Relaxed crystal structures

Hf2BN (Cmcm), relaxed in r2SCAN:
{"group": "Cmcm", "cell": {"a": 3.335, "b": 18.516, "c": 3.18}, "sites": [["Hf", "4c", 0, 0.0721, 0.25], ["Hf", "4c", 0, 0.3083, 0.25], ["B", "4c", 0, 0.4748, 0.25], ["N", "4c", 0, 0.1908, 0.25]]}

Hf2BN (R-3m), relaxed in r2SCAN:
{"group": "R-3m", "cell": {"a": 3.186, "c": 33.836}, "sites": [["Hf", "6c", 0, 0, 0.0508], ["Hf", "6c", 0, 0, 0.2047], ["B", "6c", 0, 0, 0.3321], ["N", "6c", 0, 0, 0.4247]]}

Hf2BN (P63/mmc), relaxed in r2SCAN:
{"group": "P6_3/mmc", "cell": {"a": 3.185, "c": 22.562}, "sites": [["Hf", "4f", "1/3", "2/3", 0.1738], ["Hf", "4f", "1/3", "2/3", 0.5573], ["B", "2b", 0, 0, 0.25], ["B", "2d", "1/3", "2/3", 0.75], ["N", "4e", 0, 0, 0.1126]]}

Ti2BN (P63/mmc), relaxed in r2SCAN:
{"group": "P6_3/mmc", "cell": {"a": 3.005, "c": 20.88}, "sites": [["Ti", "4f", "1/3", "2/3", 0.1721], ["Ti", "4f", "1/3", "2/3", 0.5581], ["B", "2b", 0, 0, 0.25], ["B", "2d", "1/3", "2/3", 0.75], ["N", "4e", 0, 0, 0.1107]]}

Ti2BP (P63/mmc), relaxed in r2SCAN:
{"group": "P6_3/mmc", "cell": {"a": 3.284, "c": 11.539}, "sites": [["Ti", "4f", "1/3", "2/3", 0.1087], ["B", "2a", 0, 0, 0], ["P", "2d", "1/3", "2/3", 0.75]]}

Ti2BN (Pmma), relaxed in r2SCAN:
{"group": "Pmma", "cell": {"a": 21.162, "b": 3.001, "c": 5.165}, "sites": [["Ti", "4i", 0.0549, 0, 0.3388], ["Ti", "4j", 0.0572, 0.5, 0.823], ["Ti", "4i", 0.1754, 0, 0.9869], ["Ti", "4j", 0.1732, 0.5, 0.5016], ["N", "2a", 0, 0, 0], ["N", "2d", 0, 0.5, 0.5], ["N", "4i", 0.1139, 0, 0.667], ["B", "2e", 0.25, 0, 0.3277], ["B", "2e", 0.25, 0, 0.661], ["B", "2f", 0.25, 0.5, 0.8269], ["B", "2f", 0.25, 0.5, 0.1627]]}

Ti2BN (Cm), relaxed in r2SCAN:
{"group": "Cm", "cell": {"a": 21.047, "b": 3.004, "c": 5.183, "beta": 94.42}, "sites": [["Ti", "2a", 0.077, 0, 0.026], ["Ti", "2a", 0.5782, 0, 0.5279], ["Ti", "2a", 0.1902, 0, 0.3929], ["Ti", "2a", 0.6934, 0, 0.9173], ["Ti", "2a", 0.3119, 0, 0.7835], ["Ti", "2a", 0.8044, 0, 0.2836], ["Ti", "2a", 0.4224, 0, 0.4877], ["Ti", "2a", 0.9239, 0, 0.971], ["B", "2a", -0.0007, 0, 0.3363], ["B", "2a", -0.0002, 0, 0.6692], ["B", "2a", 0.4998, 0, 0.8359], ["B", "2a", 0.4969, 0, 0.1696], ["N", "2a", 0.1389, 0, 0.714], ["N", "2a", 0.6364, 0, 0.2154], ["N", "2a", 0.2521, 0, 0.0849], ["N", "2a", 0.8618, 0, 0.623]]}

Ti2BN (P63mc), relaxed in r2SCAN:
{"group": "P6_3mc", "cell": {"a": 2.994, "c": 21.001}, "sites": [["Ti", "2b", "1/3", "2/3", 0.0789], ["Ti", "2b", "1/3", "2/3", 0.6961], ["Ti", "2a", 0, 0, 0.3112], ["Ti", "2b", "1/3", "2/3", 0.925], ["B", "2a", 0, 0, -0.0008], ["B", "2b", "1/3", "2/3", 0.5012], ["N", "2a", 0, 0, 0.1393], ["N", "2b", "1/3", "2/3", 0.2546]]}
